Relaxed structures: Mg3Ca on amorphous HfSiO4

The learned potential PET-MAD made the oxide and the electrode by melting and quenching. DFT then relaxed the atoms toward forces of 0.1 eV/Å.

A periodic stack of oxide and electrode (Ca11Hf19Mg32O76Si19), relaxed in r2SCAN:
157
Lattice="10.5 0 0 0 10.5 0 0 0 26.6946" pbc="T T T"
O 7.618 6.754 0.091
O 1.022 0.209 0.307
Si 10.117 1.068 0.266
O 6.982 1.967 0.352
O 6.126 8.993 0.528
O 2.066 8.307 0.708
Hf 5.884 0.419 1.089
Hf 0.051 7.687 1.084
Si 7.276 7.991 1.069
O 4.176 6.345 1.208
O 0.597 5.78 1.269
O 8.716 8.732 1.333
O 3.856 0.523 1.543
O 6.139 4.559 1.476
O 9.516 1.206 1.76
Hf 7.348 3.166 2.03
O 9.074 4.104 2.001
Si 4.677 5.089 2.032
O 3.617 3.839 2.102
Hf 2.185 9.788 2.051
Si 10.199 5.15 2.453
O 5.68 1.985 2.619
O 6.895 7.416 2.558
O 0.353 9.202 2.585
O 7.088 10.493 2.674
O 9.41 6.596 2.794
Hf 3.76 2.067 2.888
Hf 9.036 10.17 3.013
O 3.056 8.588 3.37
O 2.138 0.792 3.633
O 4.96 5.491 3.579
Si 8.098 7.175 3.609
O 0.511 4.72 3.774
O 7.146 3.436 4.141
O 8.609 8.517 4.339
O 9.046 0.886 4.641
O 7.687 6.046 4.662
O 4.196 1.401 4.84
Ca 6.603 1.164 4.86
Si 2.919 8.132 4.907
Si 4.422 5.615 5.086
Si 2.794 0.619 5.159
Si 7.101 4.653 5.196
O 1.535 7.313 5.236
O 3.085 4.758 5.302
O 4.16 7.194 5.408
Hf 1.201 5.305 5.529
O 2.972 9.578 5.727
O 5.671 4.978 5.943
Hf 10.27 1.525 6.06
O 1.791 1.249 6.251
O 0.061 3.571 6.362
Ca 9.829 8.22 6.362
O 7.987 4.236 6.492
O 9.99 5.983 6.533
Si 9.478 4.556 7.134
Ca 2.168 10.373 8.213
Mg 8.893 0.367 8.455
Ca 6.807 4.431 8.523
O 9.189 4.407 8.679
Mg 5.849 1.199 8.773
Mg 2.334 6.279 9.062
Ca 6.262 8.429 9.4
Mg 3.473 3.265 9.475
Mg 10.223 8.262 10.012
Mg 10.496 4.15 10.103
Mg 4.836 5.839 11.028
Mg 3.103 8.424 11.177
Mg 1.246 1.401 11.399
Mg 4.348 0.689 11.484
Mg 6.215 3.136 11.502
Mg 8.081 6.189 11.558
Ca 8.06 0.091 11.981
Mg 0.697 6.196 12.393
Mg 3.237 3.789 12.696
Mg 6.081 7.947 12.993
Mg 1.022 9.283 13.232
Ca 9.188 3.456 13.806
Mg 3.301 6.824 13.821
Mg 5.896 5.062 13.992
Mg 4.056 9.694 14.053
Mg 5.652 1.978 14.229
Mg 2.285 1.57 14.456
Mg 7.057 9.944 15.177
Mg 1.724 4.676 15.378
Ca 9.076 7.188 15.4
Mg 9.962 0.443 15.475
Mg 1.958 9.065 16.229
Mg 4.624 0.354 16.713
Mg 4.579 3.576 16.703
Mg 7.463 4.677 16.713
Ca 5.307 7.227 16.727
Mg 7.368 1.621 17.249
Mg 10.078 3.152 17.27
O 7.683 6.704 17.349
Mg 1.983 1.531 17.504
Mg 2.355 4.404 18.519
Ca 9.826 9.861 18.663
Si 7.559 7.139 18.912
O 7.786 8.745 19.129
O 6.036 6.714 19.343
Ca 4.641 1.83 19.656
O 8.672 6.459 19.908
O 2.893 5.526 20.212
Hf 4.941 5.314 20.274
O 0.139 8.35 20.253
O 5.948 3.568 20.477
O 5.039 10.113 20.536
Hf 7.061 9.876 20.661
Si 9.9 7.008 20.798
O 0.416 5.806 21.032
O 7.094 1.302 21.308
Si 1.848 5.171 21.433
O 1.7 3.581 21.485
O 2.571 9.423 21.459
O 3.475 1.367 21.634
Si 6.852 2.898 21.644
O 0.611 0.909 21.732
Si 3.898 10.285 21.693
O 8.403 3.335 21.758
O 7.022 8.376 21.926
Hf 0.646 9.39 22.008
Hf 9.216 1.538 22.17
O 4.904 5.416 22.193
O 9.5 7.591 22.32
Hf 1.986 2.153 22.83
O 2.305 5.722 22.891
O 6.088 2.89 23.065
Si 8.013 7.812 23.052
O 4.668 10.041 23.139
O 1.391 8.258 23.53
O 7.679 6.363 23.649
O 10.43 2.608 23.655
O 8.087 1.042 23.921
O 3.203 3.21 23.926
O 10.377 10.179 23.947
Hf 4.144 4.888 23.962
O 2.558 0.552 24.291
O 8.104 8.866 24.3
Hf 1.238 6.481 24.538
Si 4.093 0.022 24.577
Si 8.892 10.248 24.572
Hf 6.611 2.36 24.912
Si 9.897 3.469 24.967
O 0.013 4.934 24.993
O 5.255 6.589 25.02
O 8.237 3.712 25.071
O 5.644 4.082 25.275
Hf 7.009 5.63 25.309
Hf 1.556 9.291 25.317
O 5.208 0.886 25.418
O 2.861 5.663 25.404
O 3.699 9.277 25.557
O 0.06 7.827 25.813
O 9.039 0.136 26.129
O 10.277 2.511 26.248
Hf 3.749 7.28 26.209

A periodic stack of oxide and electrode (Ca11Hf19Mg32O76Si19), relaxed in r2SCAN:
157
Lattice="10.5 0 0 0 10.5 0 0 0 25.729" pbc="T T T"
O 1.512 3.978 0.111
O 5.291 0.349 0.155
O 8.863 0.652 0.193
O 2.653 10.222 0.232
O 3.672 2.414 0.538
Si 3.009 3.954 0.66
O 7.608 8.292 0.937
Hf 5.819 8.94 0.93
Hf 1.308 9.062 1.032
O 9.704 2.843 1.353
Si 9.592 1.247 1.532
Hf 8.83 6.89 1.621
O 9.998 5.209 1.697
O 0.518 0.475 1.798
Hf 5.165 1.608 1.77
O 6.179 3.237 1.822
O 7.248 5.706 1.989
O 3.046 4.273 2.257
O 4.731 8.148 2.368
O 6.379 10.494 2.404
O 10.251 8.283 2.508
Si 6.687 4.442 2.795
O 8.688 1.06 2.875
O 2.465 9.307 2.947
O 3.874 1.362 3.233
Hf 9.802 4.015 3.343
O 1.192 2.743 3.44
Si 7.519 0.14 3.575
Hf 1.839 0.732 3.576
Si 2.168 4.073 3.569
Si 3.806 8.559 3.616
O 7.838 3.751 3.723
O 5.452 4.841 3.786
O 1.099 5.213 3.927
Si 9.9 8.876 4.023
O 8.296 9.258 3.978
O 3.316 7.261 4.481
O 0.284 10.181 4.488
O 4.505 9.571 4.645
O 6.78 0.891 4.796
O 3.148 3.854 4.84
Si 4.717 4.263 5.093
Hf 4.617 0.929 5.322
O 10.21 7.854 5.251
O 2.482 1.097 5.384
O 9.947 3.835 5.452
Hf 10.421 5.85 5.63
O 5.4 2.94 5.662
Ca 7.748 2.839 5.88
Si 3.375 6.709 6.005
O 4.576 5.526 6.124
O 1.922 6.088 6.397
Ca 1.348 2.709 6.599
Ca 0.468 9.553 6.906
O 3.978 7.671 7.13
O 4.335 0.674 7.242
Mg 5.584 6.512 7.744
Si 2.859 0.584 8.372
Mg 8.599 6.788 8.425
Mg 1.481 5.949 8.473
Mg 5.546 1.053 8.741
Mg 3.32 8.502 8.777
Mg 8.482 1.179 8.867
Mg 9.809 4.001 9.068
Mg 3.444 3.045 9.702
Mg 6.621 3.912 9.694
Mg 6.492 8.799 9.938
Mg 0.764 1.314 10.062
Ca 0.661 7.893 11.099
Mg 3.526 10.402 11.195
Ca 4.208 6.166 11.375
Mg 1.261 4.302 11.543
Mg 8.777 10.12 11.462
Mg 6.283 1.433 11.682
Mg 7.713 6.574 11.72
Mg 9.066 2.807 11.889
Mg 3.698 2.714 12.754
Mg 6.151 9.062 12.981
Mg 0.688 0.643 13.07
Mg 6.795 3.663 13.766
Mg 9.502 5.428 13.774
Mg 8.175 0.838 14.067
Mg 9.153 8.426 14.088
Ca 2.86 8.633 14.379
Mg 2.169 4.833 14.619
Mg 5.22 0.99 14.711
Mg 6.495 6.57 14.734
Mg 10.077 2.981 15.283
Mg 2.388 1.554 15.386
Mg 6.799 9.314 16.258
Ca 10.383 10.346 16.646
Mg 7.578 1.844 16.767
Ca 0.255 6.682 16.844
Ca 4.537 3.504 16.949
Mg 7.775 4.768 16.898
Ca 3.228 9.085 18.15
O 0.485 1.045 18.562
O 0.912 9.071 18.733
O 8.159 5.037 19.135
O 10.443 6.407 19.137
O 10.491 3.71 19.234
O 5.067 2.593 19.337
Ca 6.303 0.469 19.447
Si 0.801 2.369 19.519
O 2.408 2.585 19.458
Si 9.669 5.067 19.684
Hf 6.415 4.196 19.815
Si 0.42 10.35 19.773
O 9.433 9.732 20.126
Si 3.775 2.077 20.191
O 3.899 0.45 20.346
O 2.963 7.965 20.272
O 5.054 5.466 20.359
Hf 0.929 7.701 20.447
O 0.356 1.409 20.815
O 1.379 9.747 21.011
O 9.725 5.119 21.311
O 1.663 5.908 21.263
O 7.074 0.095 21.547
Hf 3.746 6.426 21.499
O 3.863 2.829 21.602
O 7.094 3.701 21.584
O 7.59 7.66 21.565
O 4.998 8.141 21.934
Hf 8.762 9.231 21.876
Hf 3.288 9.485 21.911
O 1.107 3.416 22.002
Si 0.636 4.931 22.122
O 10.327 7.94 22.23
Si 6.404 7.702 22.656
Hf 0.904 1.623 22.854
O 3.466 5.032 23.034
O 2.586 7.795 23.019
Si 6.471 0.105 23.054
O 4.853 0.179 23.146
Si 3.751 3.44 23.093
O 9.609 0.163 23.172
O 2.285 0.171 23.251
Hf 6.796 4.293 23.431
O 6.242 6.248 23.362
O 6.962 9.059 23.531
O 0.477 5.385 23.658
O 2.642 2.511 23.849
O 5.174 3.182 23.829
O 7.35 1.202 23.909
Hf 0.488 7.471 24.222
O 10.078 2.283 24.258
Si 8.932 1.086 24.372
O 8.253 4.114 24.634
Hf 3.647 6.693 24.611
Hf 3.624 0.87 24.781
O 4.913 8.026 25.146
O 0.066 9.071 25.254
O 9.636 6.527 25.439
Hf 10.074 4.381 25.567
O 3.953 5.044 25.691
O 1.989 7.368 25.658

A periodic stack of oxide and electrode (Ca11Hf19Mg32O76Si19), relaxed in r2SCAN:
157
Lattice="10.5 0 0 0 10.5 0 0 0 25.845" pbc="T T T"
Hf 7.816 2.47 0.039
O 5.777 2.557 0.114
Hf 1.059 2.369 0.351
O 3.109 5.595 0.426
Hf 10.38 6.822 0.656
O 9.687 2.27 0.786
Si 2.188 9.519 0.753
O 1.346 8.181 0.941
O 8.03 10.432 0.877
O 5.168 7.461 1.12
O 8.809 7.719 1.341
Si 5.096 9.069 1.283
O 1.225 0.256 1.425
O 3.575 9.493 1.62
Hf 4.142 6.052 1.935
O 2.252 2.808 2.003
O 7.444 3.207 2.115
O 0.195 5.419 2.081
O 4.699 4.003 2.412
Hf 8.187 9.16 2.473
O 6.076 9.411 2.543
Si 3.535 2.808 2.916
Si 0.605 0.225 3.001
Si 6.281 3.953 2.975
O 4.484 1.523 3.06
O 6.427 5.604 3.132
O 10.031 9.527 3.256
O 10.354 1.587 3.385
O 3.012 6.726 3.385
Si 10.435 5.333 3.648
O 7.661 0.526 3.763
Hf 8.544 2.275 3.799
O 1.879 10.43 3.934
O 8.844 5.15 3.973
Hf 5.61 0.341 4.141
O 7.953 7.696 4.094
Si 7.544 6.148 4.284
O 6.507 3.235 4.39
O 3.195 3.34 4.418
O 0.489 6.725 4.354
O 0.679 4.137 4.47
O 4.271 9.435 4.544
Si 2.106 6.845 4.715
Si 2.8 9.747 5.076
Si 2.056 4.029 5.365
O 2.102 8.289 5.469
Ca 9.777 8.514 5.454
O 8.575 2.593 5.723
O 2.47 5.59 5.67
O 7.015 5.739 5.759
O 5.457 0.955 6.006
O 2.754 0.177 6.388
Hf 7.012 3.744 6.555
O 2.077 3.129 6.697
Hf 3.872 1.92 6.918
O 5.106 3.525 6.969
Mg 9.144 1.384 7.215
Mg 6.24 10.464 7.676
Ca 6.588 6.955 7.842
Ca 1.886 9.702 8.29
Mg 8.915 9.309 8.589
Mg 10.319 6.613 8.657
Ca 1.207 3.093 8.886
Mg 5.146 3.989 9.029
Mg 8.207 4.607 9.388
Mg 4.232 1.093 9.799
Mg 7.447 1.833 9.751
Mg 2.816 6.016 9.796
Mg 3.987 8.599 10.796
Mg 6.715 9.607 10.991
Mg 1.022 8.064 11.123
Mg 9.678 10.453 11.269
Mg 8.544 7.174 11.418
Mg 0.302 5.155 11.538
Mg 5.638 6.144 11.592
Mg 3.033 3.52 11.817
Mg 2.228 0.284 12.04
Mg 7.861 3.865 12.404
Mg 5.184 1.439 12.781
Mg 0.12 2.333 12.839
Mg 2.782 6.401 13.053
Mg 7.941 0.613 13.844
Mg 5.048 4.29 14.207
Ca 0.215 8.661 14.303
Ca 5.028 8.692 14.374
Mg 0.386 4.726 14.637
Mg 2.666 2.124 14.673
Mg 7.794 6.276 14.65
Mg 7.881 3.287 15.811
Mg 10.414 1.457 15.931
Mg 5.367 1.471 15.995
Mg 2.584 6.545 16.531
Mg 5.671 5.564 16.986
Ca 7.924 10.003 17.318
Ca 2.245 9.763 17.57
Ca 3.21 3.329 18.095
Ca 10.257 4.439 18.063
Si 1.238 6.834 19.075
O 0.897 8.549 19.072
O 1.68 4.574 19.152
Ca 7.052 2.977 19.307
O 10.126 6.331 19.453
O 9.003 9.703 19.623
O 6.41 9.841 19.581
O 3.481 10.489 19.63
O 0.941 0.349 20.015
O 9.414 3.691 20.062
Si 0.084 9.457 20.142
O 2.615 2.478 20.208
Si 4.851 9.73 20.237
O 4.592 8.165 20.344
Si 2.388 0.94 20.51
Si 7.684 9.205 20.482
O 7.077 4.871 20.556
O 2.033 6.709 20.63
O 7.71 7.612 20.744
Hf 8.856 5.704 20.942
O 5.638 2.533 21.066
Hf 2.117 4.551 21.056
O 8.107 1.694 21.18
O 4.086 5.01 21.175
Si 9.221 2.823 21.433
O 10.479 8.752 21.578
O 4.9 10.492 21.663
Hf 4.091 7.055 21.924
O 0.072 2.12 21.969
Hf 5.819 4.288 22.05
O 0.327 5.398 22.03
O 7.451 9.718 22.009
O 2.321 0.775 22.189
Hf 6.469 1.249 22.358
O 8.688 3.979 22.461
O 2.647 8.529 22.507
O 5.881 6.275 22.645
Hf 0.984 7.307 22.594
O 2.131 3.356 22.845
Si 1.345 1.936 22.947
O 8.719 6.55 22.878
Hf 7.145 7.841 22.954
O 2.682 6.029 23.097
O 5.095 8.469 23.287
Hf 3.753 9.928 23.454
O 4.743 1.266 23.816
O 4.679 4.019 23.939
Hf 9.693 5.047 24.061
O 7.441 0.894 24.416
O 0.945 1.453 24.401
Hf 2.741 4.649 24.544
O 0.429 6.872 24.479
O 7.714 8.705 24.629
Si 4.688 2.583 24.792
O 8.26 4.111 25.059
O 0.81 4.171 25.136
O 2.65 9.867 25.104
Si 7.247 10.052 25.347
O 3.153 2.744 25.368
O 5.656 9.83 25.8

A periodic stack of oxide and electrode (Ca11Hf19Mg32O76Si19), relaxed in r2SCAN:
157
Lattice="10.5 0 0 0 10.5 0 0 0 26.206" pbc="T T T"
Si 6.094 7.207 0.032
O 8.76 2.219 0.127
O 5.573 5.704 0.055
O 1.577 5.137 0.157
O 3.602 3.426 0.321
Si 10.303 1.868 0.377
O 0.034 0.262 0.613
O 9.565 6.838 0.597
O 6.21 2.59 1.044
O 3.047 10.439 0.964
Hf 4.433 1.672 1.075
Si 7.768 2.919 1.215
O 8.145 4.461 1.34
Hf 0.949 6.707 1.262
O 3.356 6.268 1.443
O 6.899 7.657 1.422
O 0.269 2.614 1.753
Hf 2.024 3.84 1.763
O 9.119 9.09 1.858
Si 10.468 9.902 2.012
O 1.296 8.866 2.079
Hf 8.326 6.201 2.319
Si 2.832 9.538 2.315
O 5.728 0.376 2.35
O 4.109 8.607 2.374
O 8.158 1.956 2.621
O 3.273 2.284 2.658
O 10.209 6.344 3.046
Si 3.747 6.289 3.053
O 0.075 0.319 3.317
Si 6.802 1.177 3.283
Hf 5.895 8.584 3.323
O 3.32 4.716 3.438
O 5.243 6.679 3.5
O 1.121 3.643 3.655
O 7.809 5.008 3.83
O 2.672 10.22 3.801
Hf 10.156 2.283 3.899
O 2.519 7.044 3.858
O 7.811 7.701 3.894
O 7.343 10.359 4.145
Hf 1.202 5.609 4.225
O 6.265 2.282 4.279
Hf 2.945 2.982 4.699
O 4.957 9.303 4.921
O 10.277 8.412 5.05
Si 3.695 10.256 5.145
O 1.188 1.748 5.217
Si 8.793 7.772 5.194
O 9.55 3.728 5.266
Si 8.276 4.787 5.337
O 4.046 1.315 5.401
Hf 0.72 10.184 5.405
O 9.319 0.766 5.497
Si 7.901 0.002 5.713
O 4.338 3.858 5.855
O 1.855 4.495 5.909
O 8.867 6.275 5.859
Hf 5.848 2.664 6.203
O 8.045 8.905 6.207
O 2.569 9.759 6.221
O 7.191 4.13 6.325
O 6.879 0.811 6.641
Ca 0.427 3.081 7.166
Mg 3.352 4.853 7.3
Mg 2.238 10.163 8.168
Mg 8.039 8.426 8.329
Mg 6.717 0.852 8.727
Mg 3.765 2.191 9.024
Mg 9.934 0.232 9.134
Mg 6.179 3.99 9.204
Mg 5.377 7.099 9.439
Mg 8.438 5.917 10.092
Mg 3.445 4.948 10.421
Mg 4.236 9.919 10.441
Ca 1.172 7.858 10.647
Mg 0.586 4.244 10.747
Mg 8.527 2.638 10.772
Mg 5.67 1.847 11.503
Ca 7.473 9.164 11.491
Mg 4.405 7.684 12.291
Mg 10.223 0.476 12.367
Ca 2.569 2.017 12.612
Ca 6.338 4.891 12.597
Mg 9.291 6.478 13.116
Mg 10.162 3.597 13.608
Mg 7.699 1.536 13.69
Ca 2.368 5.682 13.668
Mg 1.832 9.314 13.825
Mg 4.916 10.292 13.76
Mg 9.151 9.128 14.619
Mg 6.551 7.587 14.746
Mg 4.979 2.705 14.833
Mg 10.271 1.219 15.617
Mg 1.937 3.484 15.986
Mg 0.023 6.124 16.189
Mg 3.786 8.317 16.228
Ca 7.932 3.944 16.252
Mg 4.864 5.494 16.323
Mg 3.014 0.687 16.396
Ca 6.801 0.196 16.677
Mg 0.69 9.128 17.011
Mg 4.449 3.063 17.937
Ca 0.353 2.615 19.017
O 10.451 8.809 19.018
Ca 3.795 10.176 19.604
Ca 8.098 5.305 19.945
O 4.476 3.18 19.965
O 8.074 9.887 20.02
Si 9.671 9.833 20.083
O 6.274 1.256 20.177
O 10.488 0.683 20.345
O 0.965 6.551 20.284
Si 0.876 8.1 20.27
O 2.163 8.999 20.591
Si 5.778 2.694 20.793
O 1.359 3.51 20.764
O 5.639 9.36 20.987
Si 6.878 10.468 20.974
O 6.915 3.802 21.179
O 2.808 1.03 21.259
O 10.268 8.896 21.38
Hf 3.071 3.05 21.633
Hf 0.589 5.181 21.777
Hf 1.292 0.036 21.957
O 2.864 5.188 22.037
O 4.743 7.089 22.105
O 5.128 2.486 22.285
O 7.236 7.922 22.425
Si 5.691 8.381 22.355
O 7.272 0.312 22.471
Si 3.88 6.016 22.968
O 0.41 1.289 23.153
Hf 8.788 6.925 23.219
Hf 6.545 3.947 23.277
O 0.169 3.979 23.34
O 0.517 6.84 23.31
O 2.514 2.796 23.529
O 7.905 5.276 23.646
O 1.894 9.275 23.625
O 5.067 9.321 23.561
O 4.826 4.897 23.739
Si 0.929 2.667 23.854
Hf 6.375 0.583 24.282
O 3.239 6.7 24.282
Si 0.921 8.085 24.302
O 6.834 2.469 24.44
O 9.838 8.568 24.523
O 7.274 7.491 25.165
Hf 3.566 9.349 25.179
O 4.594 0.63 25.372
O 0.797 2.405 25.464
O 7.524 10.231 25.556
Hf 3.665 5.324 25.824
O 1.658 8.033 25.772
O 4.837 8.211 26.026
Hf 8.594 8.681 26.131

A periodic stack of oxide and electrode (Ca11Hf19Mg32O76Si19), relaxed in r2SCAN:
157
Lattice="10.5 0 0 0 10.5 0 0 0 27.178" pbc="T T T"
O 1.253 10.165 0.107
Hf 8.254 6.398 0.199
O 10.195 3.166 0.293
O 4.275 8.748 0.271
O 6.974 4.919 0.561
Si 5.645 4.102 0.901
O 4.338 5.126 1.087
O 9.252 0.346 1.178
Hf 0.858 6.977 1.582
O 2.963 7.004 1.63
O 7.402 7.71 1.654
Si 1.513 10.214 1.731
Si 4.461 9.315 1.821
Hf 7.648 9.682 1.843
Hf 9.862 2.184 1.919
O 5.778 10.274 1.9
O 9.406 6.042 1.961
O 3.048 10.009 2.189
O 5.709 3.388 2.343
O 1.825 4.877 2.281
Si 3.277 5.549 2.307
O 0.586 9.005 2.316
O 1.018 1.089 2.462
O 8.022 2.238 2.628
O 4.779 8.161 2.895
Si 6.994 3.255 3.352
Hf 7.822 6.736 3.504
O 8.578 8.968 3.541
O 10.469 3.153 3.631
O 7.579 4.739 3.613
Hf 0.235 5.304 3.698
O 1.253 7.144 3.736
O 3.897 5.609 3.847
O 3.231 1.987 4.172
Hf 10.417 8.541 4.343
Hf 1.315 1.923 4.594
O 6.432 2.544 4.695
O 9.44 6.664 4.661
Hf 4.655 7.702 4.771
O 6.479 7.181 4.88
O 0.634 10.49 5.048
O 1.665 4.718 5.091
Hf 4.641 2.269 5.413
Si 3.152 5.198 5.362
O 4.33 9.517 5.469
O 3.998 3.998 6.088
O 3.473 6.607 6.117
O 10.485 8.518 6.397
O 1.309 2.268 6.496
Si 0.545 10.085 6.805
Si 3.795 10.022 6.924
O 4.123 1.132 6.98
O 2.193 9.717 7.078
Ca 9.983 2.465 7.735
Mg 9.812 7.261 7.822
O 4.502 9.159 8.076
Ca 2.893 2.748 8.231
Ca 3.035 7.443 8.374
Mg 8.982 10.18 9.264
Mg 0.781 5.122 9.522
Mg 5.712 9.805 9.486
Mg 6.851 2.204 9.564
Mg 8.144 5.099 9.597
Mg 4.92 4.654 10.523
Mg 0.242 8.018 10.575
Mg 1.276 0.528 10.678
Mg 9.64 2.557 11.1
Mg 4.463 1.615 11.642
Mg 2.016 3.327 11.753
Mg 2.577 6.274 11.92
Mg 3.476 9.165 11.864
Ca 7.017 7.474 12.114
Mg 10.093 5.287 12.293
Mg 9.22 10.3 12.34
Mg 7.232 4.053 12.359
Mg 0.52 7.911 13.545
Mg 4.852 5.136 13.814
Mg 5.721 10.24 13.981
Ca 1.636 0.668 14.227
Mg 3.38 7.824 14.566
Ca 8.482 2.234 14.827
Mg 8.799 6.006 14.958
Ca 1.679 4.74 15.15
Mg 8.725 9.202 15.122
Mg 4.778 2.347 15.317
Mg 6.194 7.646 15.473
Mg 6.502 4.757 16.565
Mg 0.907 8.047 16.574
Mg 3.68 10.002 16.651
Mg 6.554 0.085 17.15
Mg 0.268 2.495 17.43
Mg 8.086 7.356 17.816
Mg 9.569 10.355 17.88
Ca 4.173 6.657 17.962
Ca 3.329 2.673 18.613
Ca 7.87 2.922 19.018
Ca 0.745 5.601 19.06
O 8.064 7.756 19.928
O 9.968 9.837 19.875
O 4.964 6.456 20.075
O 2.124 1.432 20.519
Hf 0.141 1.127 20.642
Si 9.307 8.567 20.649
O 3.916 3.231 20.928
O 7.589 4.503 20.884
Hf 6.78 6.357 20.877
O 10.463 7.451 20.928
O 9.252 2.54 21.085
Hf 3.694 5.231 21.069
O 1.899 5.958 21.311
Si 3.179 1.948 21.646
O 10.082 4.998 21.598
Si 8.859 3.956 21.764
O 4.254 0.833 22.047
Si 0.472 6.316 21.986
O 8.823 9.217 22.046
O 6.221 9.234 22.421
O 5.267 5.811 22.454
O 0.319 0.481 22.554
O 7.644 6.991 22.57
Si 7.611 8.566 22.888
O 2.357 2.428 22.951
O 8.45 3.839 23.328
Hf 5.532 0.321 23.405
O 6.916 1.683 23.372
O 3.326 4.692 23.409
O 0.502 6.696 23.517
Si 4.845 5.206 23.917
Si 0.606 0.156 24.1
Si 7.214 3.073 24.138
Si 2.34 3.554 24.101
O 5.867 3.974 24.187
O 0.82 3.931 24.373
O 7.828 9.002 24.441
O 2.18 0.157 24.476
O 0.085 9.195 24.754
O 4.612 1.262 24.982
O 5.373 9.413 25.142
O 10.232 1.093 25.187
O 4.543 6.045 25.244
Hf 0.574 7.226 25.424
O 3.027 3.247 25.533
O 2.509 8.136 25.541
O 7.926 2.916 25.562
Hf 9.794 3.613 25.629
Si 6.808 8.821 25.714
O 9.504 5.591 25.914
Hf 3.379 10.037 25.91
Si 4.103 2.232 26.19
O 6.861 7.314 26.214
Hf 9.787 10.056 26.529
O 1.612 6.103 26.779
Hf 3.49 6.871 26.761
O 7.632 9.731 26.831
O 5.26 3.072 26.912
O 9.9 7.977 26.997
O 3.442 1.121 27.141

A periodic stack of oxide and electrode (Ca11Hf19Mg32O76Si19), relaxed in r2SCAN:
157
Lattice="10.5 0 0 0 10.5 0 0 0 25.918" pbc="T T T"
O 4.982 4.001 0.015
Si 3.412 4.415 0.049
O 6.957 5.624 0.036
O 3.021 6.001 0.035
Si 6.135 7.041 0.057
O 2.888 8.658 0.109
Si 6.596 4.039 0.22
Si 2.525 10.24 0.194
O 7.09 8.256 0.453
Si 9.938 0.138 0.792
O 6.346 0.471 0.846
O 10.176 6.313 0.779
O 1.111 0.105 1.014
Si 3.347 7.313 0.957
O 3.63 0.513 1.082
O 4.949 7.136 1.174
O 2.858 3.837 1.456
O 9.26 9.386 1.485
O 7.224 3.56 1.621
O 9.654 1.419 1.735
Si 5.047 0.602 1.881
Hf 7.369 9.369 2.082
O 10.48 3.586 2.23
O 2.582 7.364 2.344
Hf 10.429 5.531 2.603
O 5.057 1.942 2.741
Hf 8.6 2.917 2.849
O 5.319 9.8 2.846
Hf 0.894 1.516 2.943
Si 2.867 4.095 3.038
O 7.733 0.753 3.325
O 1.771 5.178 3.468
O 7.499 8.006 3.457
O 2.461 2.629 3.672
O 4.298 4.394 3.747
O 8.899 4.807 3.776
O 0.98 10.442 3.945
O 0.181 7.034 4.005
O 10.06 2.138 4.392
Hf 2.537 7.204 4.352
O 4.564 7.329 4.441
Hf 4.39 2.221 4.615
O 7.446 2.863 4.739
Si 7.324 1.208 4.817
O 3.393 0.564 4.964
Si 7.4 7.655 5.012
Hf 4.706 9.355 4.965
O 6.997 6.089 5.247
O 5.84 0.815 5.268
Hf 4.909 5.457 5.505
Si 10.273 7.214 5.555
O 8.873 8.049 5.699
Hf 1.891 9.964 5.721
O 8.436 0.692 5.917
Si 9.831 1.624 5.938
Hf 8.417 4.514 5.862
O 6.479 8.677 5.855
O 3.098 6.016 6.024
O 4.51 3.505 6.12
O 1.098 8.003 6.085
O 9.948 5.818 6.322
O 0.494 0.761 6.575
O 3.548 9.086 6.592
O 9.443 2.967 6.79
Ca 7.991 9.392 7.512
Ca 2.84 7.381 7.869
Ca 3.747 3.614 8.199
Mg 6.699 5.401 8.506
Mg 9.673 6.183 8.547
Mg 5.646 0.948 8.965
Ca 9.682 2.76 9.122
Mg 2.765 0.434 9.665
Mg 0.228 8.856 9.831
Mg 5.403 8.647 10.065
Mg 1.408 5.568 10.582
Mg 6.367 3.12 10.807
Mg 4.63 5.815 10.847
Mg 8.028 7.696 10.83
Mg 8.04 0.237 10.941
Mg 3.209 3.133 11.601
Mg 8.645 4.944 11.581
Mg 2.893 8.349 11.632
Mg 0.072 7.307 12.659
Ca 0.755 0.461 12.802
Ca 5.221 0.456 12.786
Mg 5.796 7.463 13.116
Mg 0.497 4.006 13.213
Mg 5.667 4.292 13.505
Ca 8.184 2.284 13.833
Mg 8.302 9.274 13.774
Ca 2.931 6.021 14.05
Mg 8.475 5.979 14.427
Mg 3.12 2.498 14.517
Mg 3.077 9.348 14.637
Mg 0.329 8.355 15.501
Mg 0.448 2.526 15.845
Mg 5.71 5.814 16.272
Mg 5.547 2.307 16.35
Mg 0.603 5.416 16.433
Mg 5.794 9.365 16.589
Mg 8.266 4.014 16.891
Mg 2.686 0.618 17.157
Ca 9.02 0.397 17.333
Mg 8.476 7.587 17.319
Ca 2.801 7.652 17.827
Mg 3.226 3.855 18.142
Hf 0.11 3.037 18.709
O 8.953 4.294 18.882
O 8.918 7.008 19.304
O 9.67 1.346 19.355
O 1.891 2.674 19.533
Si 8.36 5.46 19.797
O 6.764 5.52 19.915
Ca 6.309 9.147 20.098
O 3.724 4.176 20.242
O 7.478 0.699 20.553
Si 9.002 1.33 20.839
O 5.812 2.771 20.874
Si 2.596 3.206 20.914
Si 9.514 7.284 20.855
O 0.553 7.622 21.081
Hf 5.487 4.714 21.179
O 9.118 5.722 21.258
O 8.891 2.844 21.413
O 5.196 0.203 21.536
Si 6.298 1.4 21.477
O 8.509 8.383 21.525
O 1.534 4.127 21.716
O 9.695 0.369 21.913
O 3.096 2.046 21.951
O 6.185 7.944 22.216
O 4.368 6.045 22.291
O 1.731 10.017 22.316
O 6.78 4.647 22.697
Hf 1.616 8.006 22.725
Hf 3.564 0.303 22.823
O 7.037 1.737 22.912
Si 7.639 8.32 22.942
O 3.669 8.488 22.943
Si 4.87 7.366 23.035
Hf 8.229 3.551 23.206
Hf 0.245 0.35 23.563
O 0.146 2.334 23.647
Hf 1.061 4.1 23.594
O 1.173 6.254 23.725
O 7.426 9.703 23.704
O 8.268 7.211 23.891
O 0.236 8.618 24.026
O 9.632 4.775 24.11
O 4.913 0.588 24.285
O 5.376 7.222 24.55
O 2.236 0.325 24.628
Hf 6.751 0.764 24.712
O 2.61 3.754 24.75
Hf 9.968 6.716 24.794
O 7.268 2.979 25.047
O 9.457 0.387 25.2
